Relaxed structures from a DFT study of As(NMe2)3 adsorbed on hydroxylated α-Al2O3(0001), with 15.3 bridging OH per nm²

They can include metastable forms and reference structures, such as a clean host or a free molecule. Learned potentials proposed many of the starting structures, and made any amorphous part.

The free adsorbate (AsC6H18N3), relaxed in r2SCAN+rVV10:
28
AsC6H18N3
As -0.975 0.404 0.076
C -1.732 -2.218 0.695
N -0.827 -1.434 -0.119
C 0.438 -2.095 -0.361
H -2.656 -1.663 0.87
H -1.991 -3.15 0.181
H -1.304 -2.488 1.673
H 0.952 -2.374 0.571
H 1.093 -1.444 -0.939
H 0.273 -3.016 -0.934
C -0.484 0.272 -2.668
N 0.081 0.784 -1.427
C 0.404 2.198 -1.559
H 0.268 0.352 -3.46
H -0.757 -0.776 -2.554
H -1.375 0.83 -3
H -0.46 2.813 -1.858
H 0.793 2.585 -0.618
H 1.173 2.316 -2.328
C 1.688 0.626 1.211
N 0.294 1.008 1.286
C -0.177 1.175 2.645
H 1.976 0.471 0.172
H 2.316 1.423 1.628
H 1.904 -0.294 1.776
H 0.368 1.989 3.137
H -1.238 1.433 2.646
H -0.044 0.271 3.259

A slab (Al49AsC6H39N3O84), relaxed in r2SCAN+rVV10 with the first 35 atoms held:
182
Lattice="12.5758 0 0 -6.2879 10.891 0 0 0 28" pbc="T T F"
Al 0.001 0 5
Al 8.085 1.556 5
Al 3.594 3.112 5
Al -0.897 4.668 5
Al 7.187 6.224 5
Al 2.696 7.78 5
Al -1.796 9.335 5
O 11.002 0.59 5.137
O 1.299 1.069 5.137
O 3.871 1.453 5.137
O 6.511 2.146 5.137
O 9.383 2.625 5.137
O -0.621 3.009 5.137
O 2.019 3.702 5.137
O 4.892 4.181 5.137
O 7.464 4.565 5.137
O -2.472 5.258 5.137
O 0.401 5.737 5.137
O 2.972 6.121 5.137
O 5.612 6.814 5.137
O -4.091 7.293 5.137
O -1.519 7.677 5.137
O 1.121 8.369 5.137
O 3.994 8.848 5.137
O 6.565 9.233 5.137
O -3.37 9.925 5.137
O -0.498 10.404 5.137
O 2.074 10.789 5.137
Al 5.391 1.038 6.002
Al 0.899 2.594 6.002
Al 8.984 4.149 6.002
Al 4.492 5.705 6.002
Al 0.001 7.261 6.002
Al -4.49 8.817 6.002
Al 3.594 10.373 6.002
Al 2.695 0.519 6.28
Al 10.78 2.075 6.28
Al 6.289 3.631 6.281
Al 1.797 5.187 6.28
Al -2.694 6.742 6.28
Al 5.39 8.298 6.28
Al 0.899 9.854 6.28
O 4.274 0.066 7.279
O 6.789 0.559 7.277
O 9.597 0.933 7.278
O -0.217 1.622 7.28
O 2.297 2.116 7.278
O 5.106 2.489 7.279
O 7.868 3.177 7.281
O 10.382 3.67 7.278
O 0.615 4.045 7.279
O 3.377 4.733 7.281
O 5.89 5.227 7.279
O 8.699 5.6 7.279
O -1.114 6.288 7.28
O 1.399 6.782 7.278
O 4.208 7.156 7.279
O 6.97 7.845 7.281
O -3.093 8.338 7.277
O -0.283 8.712 7.277
O 2.479 9.4 7.28
O 4.992 9.894 7.278
O -4.775 10.268 7.278
Al 0.002 -0.001 8.15
Al -0.897 4.666 8.149
Al -1.796 9.334 8.147
Al 8.085 1.554 8.15
Al 3.594 3.11 8.153
Al 7.187 6.222 8.152
Al 2.697 7.777 8.15
Al 5.386 1.039 8.611
Al 0.897 2.593 8.611
Al 8.979 4.15 8.611
Al 4.489 5.705 8.612
Al -0.002 7.262 8.61
Al -4.494 8.818 8.611
Al 3.59 10.373 8.61
O 8.36 0.121 9.462
O 11.184 0.477 9.465
O 1.111 0.964 9.464
O 3.866 1.677 9.462
O 6.694 2.033 9.468
O 9.196 2.52 9.465
O -0.622 3.234 9.464
O 2.199 3.59 9.471
O 4.704 4.075 9.467
O 7.461 4.788 9.465
O -2.289 5.145 9.466
O 0.214 5.633 9.466
O 2.97 6.345 9.463
O 5.795 6.701 9.47
O 8.297 7.187 9.466
O -1.521 7.898 9.46
O 1.304 8.257 9.467
O 3.807 8.744 9.466
O 6.564 9.455 9.465
O -3.19 9.812 9.468
O -0.683 10.297 9.46
Al 2.694 0.519 10.396
Al 10.778 2.073 10.384
Al 6.288 3.629 10.389
Al 1.798 5.185 10.385
Al -2.695 6.74 10.384
Al 5.391 8.297 10.388
Al 0.899 9.852 10.384
Al 12.553 0.019 10.718
Al 8.062 1.575 10.721
Al 3.569 3.124 10.726
Al -0.922 4.688 10.719
Al 7.164 6.244 10.724
Al 2.673 7.801 10.721
Al -1.817 9.351 10.713
O 6.938 0.441 11.606
H 4.825 0.608 11.613
O 9.604 1.099 11.567
O -0.423 1.546 11.618
O 2.451 1.996 11.614
H 0.331 2.159 11.619
O 5.115 2.654 11.565
O 7.661 3.095 11.631
O -2.047 3.555 11.608
O 0.616 4.219 11.583
O 3.173 4.657 11.621
O 6.038 5.111 11.611
H 3.93 5.268 11.64
O 8.706 5.768 11.569
O -1.321 6.209 11.627
O 1.551 6.666 11.613
H -0.57 6.827 11.647
O 4.214 7.324 11.57
O 6.765 7.766 11.631
O -2.94 8.221 11.605
O -0.278 8.877 11.567
O 2.272 9.321 11.628
O 5.141 9.78 11.611
H 3.024 9.937 11.649
O -4.775 10.444 11.581
O -2.21 10.876 11.607
H 8.415 3.709 11.652
H 7.516 8.384 11.653
H 7.333 0.15 12.432
H -1.648 3.27 12.434
H 6.428 4.822 12.439
H 1.96 6.386 12.435
H -2.536 7.929 12.426
H 5.544 9.497 12.436
H 9.77 1.359 12.472
H 2.773 1.739 12.49
H 5.276 2.886 12.479
H 0.742 4.554 12.471
H 8.875 6.029 12.473
H 4.38 7.59 12.473
H -0.122 9.151 12.471
H -4.638 10.755 12.477
H 0.946 2.375 13.707
H -3.035 10.22 13.738
H 4.871 0.89 13.786
H 2.995 3.68 13.771
H -4.131 8.875 14.084
H 6.469 1.351 14.402
H -0.338 10.543 14.445
C -3.323 9.493 14.497
C 5.603 0.693 14.566
H 0.818 0.883 14.65
C 1.241 1.888 14.639
N 2.705 1.818 14.696
C 3.255 3.177 14.707
H -2.457 8.828 14.671
H 4.342 3.141 14.795
H 0.809 2.457 15.479
H 2.87 3.783 15.544
N -3.76 10.143 15.713
N 5.038 0.928 15.874
As 3.231 0.877 16.253
H -4.904 8.566 16.48
C -4.066 9.208 16.777
H 6.848 1.128 16.912
H -0.1 10.375 16.937
C 5.916 0.551 16.96
H -3.218 8.549 17.025
H -4.358 9.744 17.681
H 5.442 0.76 17.921

A slab (Al49AsC6H39N3O84), relaxed in r2SCAN+rVV10 with the first 35 atoms held:
182
Lattice="12.5758 0 0 -6.2879 10.891 0 0 0 28" pbc="T T F"
Al 0.001 0 5
Al 8.085 1.556 5
Al 3.594 3.112 5
Al -0.897 4.668 5
Al 7.187 6.224 5
Al 2.696 7.78 5
Al -1.796 9.335 5
O 11.002 0.59 5.137
O 1.299 1.069 5.137
O 3.871 1.453 5.137
O 6.511 2.146 5.137
O 9.383 2.625 5.137
O -0.621 3.009 5.137
O 2.019 3.702 5.137
O 4.892 4.181 5.137
O 7.464 4.565 5.137
O -2.472 5.258 5.137
O 0.401 5.737 5.137
O 2.972 6.121 5.137
O 5.612 6.814 5.137
O -4.091 7.293 5.137
O -1.519 7.677 5.137
O 1.121 8.369 5.137
O 3.994 8.848 5.137
O 6.565 9.233 5.137
O -3.37 9.925 5.137
O -0.498 10.404 5.137
O 2.074 10.789 5.137
Al 5.391 1.038 6.002
Al 0.899 2.594 6.002
Al 8.984 4.149 6.002
Al 4.492 5.705 6.002
Al 0.001 7.261 6.002
Al -4.49 8.817 6.002
Al 3.594 10.373 6.002
Al 2.696 0.519 6.28
Al 10.78 2.075 6.28
Al 6.289 3.631 6.28
Al 1.797 5.187 6.281
Al -2.694 6.742 6.28
Al 5.39 8.298 6.28
Al 0.899 9.854 6.281
O 4.275 0.066 7.282
O 6.789 0.559 7.279
O 9.597 0.932 7.278
O -0.217 1.621 7.28
O 2.297 2.115 7.278
O 5.106 2.489 7.279
O 7.867 3.178 7.28
O 10.381 3.671 7.278
O 0.615 4.045 7.279
O 3.376 4.733 7.281
O 5.89 5.226 7.278
O 8.699 5.601 7.278
O -1.115 6.289 7.281
O 1.399 6.783 7.279
O 4.207 7.156 7.279
O 6.97 7.845 7.279
O -3.092 8.339 7.279
O -0.283 8.713 7.279
O 2.478 9.401 7.281
O 4.992 9.893 7.277
O -4.774 10.268 7.277
Al 7.188 6.223 8.149
Al -6.287 10.889 8.147
Al 8.086 1.556 8.15
Al 3.593 3.11 8.151
Al -0.897 4.667 8.153
Al 2.695 7.778 8.152
Al -1.794 9.334 8.152
Al 5.387 1.038 8.612
Al 0.894 2.595 8.611
Al 8.981 4.15 8.61
Al 4.487 5.706 8.611
Al -0.002 7.261 8.613
Al -4.492 8.818 8.61
Al 3.589 10.373 8.61
O 8.362 0.12 9.467
O 11.183 0.476 9.465
O 1.113 0.963 9.463
O 3.869 1.677 9.465
O 6.693 2.033 9.469
O 9.194 2.518 9.46
O -0.626 3.232 9.461
O 2.202 3.589 9.468
O 4.704 4.077 9.466
O 7.463 4.79 9.464
O -2.292 5.147 9.469
O 0.212 5.632 9.467
O 2.969 6.344 9.465
O 5.795 6.702 9.465
O 8.299 7.189 9.465
O -1.52 7.901 9.465
O 1.304 8.258 9.471
O 3.805 8.742 9.463
O 6.565 9.455 9.457
O -3.187 9.813 9.469
O -0.684 10.301 9.468
Al 2.696 0.518 10.387
Al 10.777 2.071 10.389
Al 6.287 3.63 10.383
Al 1.795 5.185 10.388
Al -2.693 6.741 10.386
Al 5.389 8.297 10.379
Al 0.9 9.854 10.39
Al 12.554 0.017 10.713
Al 8.067 1.574 10.72
Al 3.569 3.132 10.723
Al -0.923 4.683 10.727
Al 7.162 6.246 10.717
Al 2.672 7.8 10.725
Al -1.818 9.357 10.723
O 6.943 0.447 11.617
O 9.601 1.115 11.588
O -0.419 1.54 11.611
O 2.446 1.999 11.613
H 0.329 2.161 11.622
O 5.112 2.658 11.572
O 7.667 3.107 11.616
O 10.517 3.554 11.589
H 8.423 3.72 11.612
O 0.62 4.208 11.561
O 3.169 4.653 11.63
O 6.039 5.113 11.608
H 3.92 5.27 11.65
O 8.699 5.778 11.582
O -1.322 6.207 11.63
O 1.546 6.667 11.61
O 4.215 7.321 11.566
O 6.763 7.767 11.626
O -2.938 8.222 11.614
H 7.512 8.386 11.646
O -0.277 8.883 11.571
O 2.274 9.322 11.633
O 5.143 9.773 11.595
O -4.771 10.434 11.569
O -2.22 10.878 11.629
H 4.821 0.602 11.653
H -0.564 6.816 11.651
H 3.026 9.939 11.66
H 7.358 0.158 12.434
H 2.842 1.711 12.439
H 6.441 4.832 12.433
H 1.932 6.379 12.44
H -2.525 7.938 12.434
H 5.549 9.475 12.412
H 9.751 1.442 12.481
H 5.265 2.937 12.474
H -1.779 3.281 12.468
H 0.782 4.434 12.477
H 8.838 6.117 12.466
H 4.388 7.58 12.471
H -0.113 9.151 12.475
H -4.616 10.703 12.474
H 9.127 4.223 13.727
H 11.128 0.452 13.805
H 7.974 2.185 13.766
H -0.201 2.331 13.822
H 4.214 9.77 14.316
H 1.187 3.284 14.392
H 5.93 10.17 14.563
C 4.907 10.583 14.582
H 8.617 0.776 14.651
C 8.501 1.861 14.668
C 0.476 2.491 14.66
N 9.82 2.506 14.695
C 9.645 3.963 14.653
H -1.959 4.458 14.66
H 1.064 1.566 14.797
H 7.878 2.127 15.538
H 9.051 4.347 15.499
N 10.863 0.234 15.877
N -0.253 2.866 15.854
As 10.725 2.019 16.287
H 1.306 3.892 16.802
H 4.108 9.31 16.824
C 0.625 3.057 16.995
C 4.741 10.195 16.971
H 5.779 9.846 17.072
H 1.243 2.171 17.214
H 0.043 3.295 17.887
H 4.448 10.663 17.913

A slab (Al49AsC6H39N3O84), relaxed in r2SCAN+rVV10 with the first 35 atoms held:
182
Lattice="12.5758 0 0 -6.2879 10.891 0 0 0 28" pbc="T T F"
Al 0.001 0 5
Al 8.085 1.556 5
Al 3.594 3.112 5
Al -0.897 4.668 5
Al 7.187 6.224 5
Al 2.696 7.78 5
Al -1.796 9.335 5
O 11.002 0.59 5.137
O 1.299 1.069 5.137
O 3.871 1.453 5.137
O 6.511 2.146 5.137
O 9.383 2.625 5.137
O -0.621 3.009 5.137
O 2.019 3.702 5.137
O 4.892 4.181 5.137
O 7.464 4.565 5.137
O -2.472 5.258 5.137
O 0.401 5.737 5.137
O 2.972 6.121 5.137
O 5.612 6.814 5.137
O -4.091 7.293 5.137
O -1.519 7.677 5.137
O 1.121 8.369 5.137
O 3.994 8.848 5.137
O 6.565 9.233 5.137
O -3.37 9.925 5.137
O -0.498 10.404 5.137
O 2.074 10.789 5.137
Al 5.391 1.038 6.002
Al 0.899 2.594 6.002
Al 8.984 4.149 6.002
Al 4.492 5.705 6.002
Al 0.001 7.261 6.002
Al -4.49 8.817 6.002
Al 3.594 10.373 6.002
Al 2.696 0.519 6.281
Al 10.78 2.075 6.281
Al 6.289 3.631 6.281
Al 1.797 5.187 6.281
Al -2.694 6.743 6.28
Al 5.39 8.298 6.281
Al 0.899 9.854 6.281
O 4.275 0.066 7.281
O 6.789 0.559 7.278
O 9.598 0.933 7.279
O -0.216 1.621 7.28
O 2.298 2.116 7.279
O 5.106 2.489 7.279
O 7.868 3.177 7.281
O 10.382 3.67 7.277
O 0.615 4.044 7.278
O 3.376 4.733 7.282
O 5.89 5.227 7.278
O 8.699 5.601 7.278
O -1.115 6.289 7.28
O 1.399 6.783 7.278
O 4.207 7.156 7.28
O 6.97 7.845 7.28
O -3.092 8.339 7.278
O -0.283 8.712 7.279
O 2.479 9.4 7.281
O 4.992 9.894 7.278
O -4.775 10.268 7.279
Al -0.896 4.666 8.148
Al 7.187 6.222 8.15
Al 8.086 1.554 8.152
Al 3.595 3.111 8.151
Al 2.696 7.777 8.153
Al -1.794 9.334 8.15
Al -6.287 10.89 8.151
Al 5.388 1.038 8.611
Al 0.897 2.595 8.612
Al 8.98 4.149 8.61
Al 4.487 5.707 8.613
Al -0.001 7.261 8.611
Al -4.494 8.819 8.611
Al 3.59 10.372 8.612
O 8.36 0.12 9.465
O 11.186 0.477 9.467
O 1.113 0.965 9.467
O 3.869 1.677 9.464
O 6.695 2.034 9.469
O 9.196 2.519 9.465
O -0.622 3.231 9.461
O 2.198 3.588 9.478
O 4.707 4.074 9.463
O 7.463 4.789 9.464
O -2.29 5.144 9.464
O 0.216 5.63 9.463
O 2.968 6.344 9.466
O 5.796 6.701 9.468
O 8.298 7.189 9.464
O -1.522 7.901 9.461
O 1.304 8.257 9.469
O 3.807 8.744 9.468
O 6.564 9.457 9.464
O -3.187 9.813 9.469
O -0.685 10.3 9.466
Al 2.696 0.518 10.386
Al 10.779 2.073 10.384
Al 6.291 3.63 10.386
Al 1.793 5.184 10.405
Al -2.695 6.74 10.382
Al 5.392 8.298 10.388
Al 0.899 9.852 10.387
Al 12.555 0.021 10.722
Al 8.063 1.576 10.724
Al 3.574 3.132 10.72
Al -0.917 4.684 10.714
Al 7.165 6.244 10.72
Al 2.675 7.799 10.725
Al -1.82 9.355 10.721
O 6.938 0.443 11.612
H 4.829 0.596 11.646
O 9.604 1.099 11.569
O -0.424 1.544 11.623
O 2.459 1.999 11.624
H 0.32 2.17 11.643
O 5.116 2.655 11.567
O 7.664 3.098 11.63
O -2.045 3.554 11.604
O 0.609 4.234 11.597
O 3.184 4.658 11.615
O 6.042 5.111 11.61
H 3.934 5.277 11.633
O 8.705 5.772 11.573
O -1.316 6.217 11.606
O 1.549 6.671 11.61
H -0.565 6.835 11.609
O 4.217 7.323 11.569
O 6.766 7.766 11.628
O -2.941 8.222 11.613
O -0.279 8.88 11.566
O 2.272 9.321 11.631
O 5.143 9.78 11.611
O -4.767 10.438 11.569
O -2.217 10.877 11.628
H 8.418 3.712 11.651
H 7.518 8.38 11.651
H 3.024 9.936 11.653
H 7.334 0.156 12.438
H 2.891 1.688 12.423
H -1.647 3.272 12.432
H 6.442 4.826 12.435
H -2.535 7.934 12.435
H 5.537 9.495 12.438
H 9.774 1.363 12.473
H 5.287 2.913 12.472
H 0.664 4.53 12.515
H 8.846 6.074 12.471
H 1.907 6.389 12.455
H 4.384 7.575 12.477
H -0.121 9.146 12.471
H -4.603 10.701 12.475
H 1.026 2.665 13.727
H 2.625 4.468 13.837
H -1.667 5.187 13.761
H -0.014 6.719 13.79
H 9.382 4.415 14.211
H 0.758 8.216 14.332
C -2.416 5.113 14.548
H -1.006 8.02 14.474
H -0.495 2.765 14.63
C -0.04 7.492 14.556
C 0.564 3.021 14.65
N 0.729 4.476 14.733
H -2.889 6.107 14.658
C 2.159 4.802 14.769
H 2.291 5.882 14.86
H 1.031 2.49 15.497
H 2.684 4.324 15.613
N -1.833 4.649 15.787
N 0.157 6.921 15.867
As -0.117 5.147 16.288
H 8.992 3.887 16.645
H 0.771 8.67 16.848
C 9.786 4.607 16.876
C 0.023 7.873 16.947
H -0.968 8.352 16.969
H 9.304 5.58 17.061
H -2.303 4.286 17.798
H 0.183 7.38 17.908

A slab (Al49AsC6H39N3O84), relaxed in r2SCAN+rVV10 with the first 35 atoms held:
182
Lattice="12.5758 0 0 -6.2879 10.891 0 0 0 28" pbc="T T F"
Al 0.001 0 5
Al 8.085 1.556 5
Al 3.594 3.112 5
Al -0.897 4.668 5
Al 7.187 6.224 5
Al 2.696 7.78 5
Al -1.796 9.335 5
O 11.002 0.59 5.137
O 1.299 1.069 5.137
O 3.871 1.453 5.137
O 6.511 2.146 5.137
O 9.383 2.625 5.137
O -0.621 3.009 5.137
O 2.019 3.702 5.137
O 4.892 4.181 5.137
O 7.464 4.565 5.137
O -2.472 5.258 5.137
O 0.401 5.737 5.137
O 2.972 6.121 5.137
O 5.612 6.814 5.137
O -4.091 7.293 5.137
O -1.519 7.677 5.137
O 1.121 8.369 5.137
O 3.994 8.848 5.137
O 6.565 9.233 5.137
O -3.37 9.925 5.137
O -0.498 10.404 5.137
O 2.074 10.789 5.137
Al 5.391 1.038 6.002
Al 0.899 2.594 6.002
Al 8.984 4.149 6.002
Al 4.492 5.705 6.002
Al 0.001 7.261 6.002
Al -4.49 8.817 6.002
Al 3.594 10.373 6.002
Al 2.696 0.519 6.281
Al 10.78 2.075 6.28
Al 6.289 3.631 6.281
Al 1.798 5.187 6.281
Al -2.694 6.743 6.281
Al 5.39 8.298 6.281
Al 0.899 9.854 6.281
O 4.274 0.065 7.282
O 6.789 0.559 7.278
O 9.597 0.933 7.278
O -0.216 1.621 7.28
O 2.297 2.116 7.278
O 5.106 2.489 7.279
O 7.868 3.178 7.281
O 10.382 3.671 7.278
O 0.615 4.045 7.278
O 3.377 4.733 7.282
O 5.891 5.226 7.278
O 8.7 5.601 7.279
O -1.115 6.289 7.281
O 1.399 6.783 7.279
O 4.208 7.156 7.279
O 6.971 7.845 7.28
O -3.092 8.339 7.279
O -0.283 8.712 7.279
O 2.479 9.4 7.281
O 4.992 9.894 7.277
O -4.774 10.268 7.278
Al 0.002 -0.001 8.149
Al 8.085 1.555 8.15
Al 3.594 3.109 8.153
Al -0.896 4.666 8.15
Al 7.187 6.222 8.151
Al 2.697 7.778 8.152
Al -1.795 9.335 8.151
Al 5.385 1.039 8.613
Al 0.897 2.593 8.611
Al 8.98 4.151 8.611
Al 4.489 5.705 8.612
Al -0.002 7.262 8.611
Al -4.493 8.818 8.612
Al 3.591 10.373 8.61
O 8.362 0.121 9.464
O 11.184 0.477 9.465
O 1.114 0.963 9.463
O 3.867 1.677 9.465
O 6.694 2.034 9.468
O 9.197 2.522 9.465
O -0.623 3.234 9.461
O 2.203 3.59 9.469
O 4.706 4.077 9.468
O 7.462 4.789 9.464
O -2.289 5.146 9.469
O 0.214 5.633 9.466
O 2.971 6.344 9.465
O 5.796 6.701 9.467
O 8.3 7.189 9.467
O -1.521 7.901 9.464
O 1.305 8.257 9.469
O 3.807 8.743 9.466
O 6.564 9.455 9.462
O -3.191 9.812 9.477
O -0.682 10.298 9.463
Al 2.692 0.517 10.403
Al 10.779 2.073 10.382
Al 6.291 3.63 10.388
Al 1.798 5.185 10.387
Al -2.693 6.742 10.386
Al 5.39 8.297 10.385
Al 0.902 9.853 10.386
Al 12.557 0.017 10.715
Al 8.063 1.577 10.721
Al 3.574 3.132 10.724
Al -0.922 4.688 10.72
Al 7.165 6.245 10.721
Al 2.673 7.8 10.724
Al -1.815 9.355 10.72
O 6.94 0.444 11.61
H 4.833 0.61 11.633
O 9.604 1.104 11.573
O -0.417 1.55 11.607
O 2.448 2.003 11.608
H 0.334 2.169 11.609
O 5.116 2.656 11.569
O 7.664 3.098 11.628
O -2.043 3.555 11.613
O 0.619 4.213 11.566
O 3.171 4.653 11.631
O 6.042 5.113 11.611
O 8.707 5.77 11.569
O -1.319 6.21 11.628
O 1.549 6.666 11.612
H -0.563 6.821 11.647
O 4.215 7.324 11.57
O 6.764 7.768 11.622
O -2.934 8.224 11.623
H 7.509 8.392 11.638
O -0.274 8.878 11.567
O 2.274 9.322 11.63
O 5.142 9.779 11.607
O -4.78 10.458 11.598
O -2.205 10.882 11.614
H 8.417 3.713 11.651
H 3.923 5.269 11.653
H 3.029 9.936 11.653
H 7.339 0.159 12.436
H -1.636 3.267 12.435
H 6.436 4.827 12.438
H 1.946 6.379 12.438
H -2.509 7.917 12.428
H 5.544 9.494 12.432
H 9.748 1.402 12.472
H 2.806 1.72 12.453
H 5.283 2.906 12.476
H 0.773 4.486 12.471
H 8.873 6.03 12.475
H 4.383 7.589 12.473
H -0.102 9.136 12.472
H -4.721 10.757 12.514
H 11.854 0.53 13.788
H 0.917 2.082 13.785
H -4.527 8.856 13.759
H -2.799 10.548 13.819
H 1.786 3.55 14.248
H 4.016 10.734 14.297
C 0.975 2.866 14.538
H 0.03 3.435 14.513
C 11.104 0.542 14.577
H 10.663 1.556 14.604
H 6.548 9.083 14.677
C -4.952 9.257 14.682
N -4.674 10.695 14.749
C 3.065 0.02 14.76
H 3.279 1.086 14.849
H -4.519 8.7 15.53
H -2.722 10.392 15.594
N 1.236 2.304 15.842
N 11.672 0.164 15.851
As 0.848 0.56 16.307
H 2.001 4.03 16.751
H 3.603 10.459 16.778
C 10.724 0.261 16.943
C 1.219 3.278 16.911
H 0.259 3.811 16.985
H 10.297 1.271 17.051
H 1.413 2.792 17.87
H 4.916 10.882 17.887
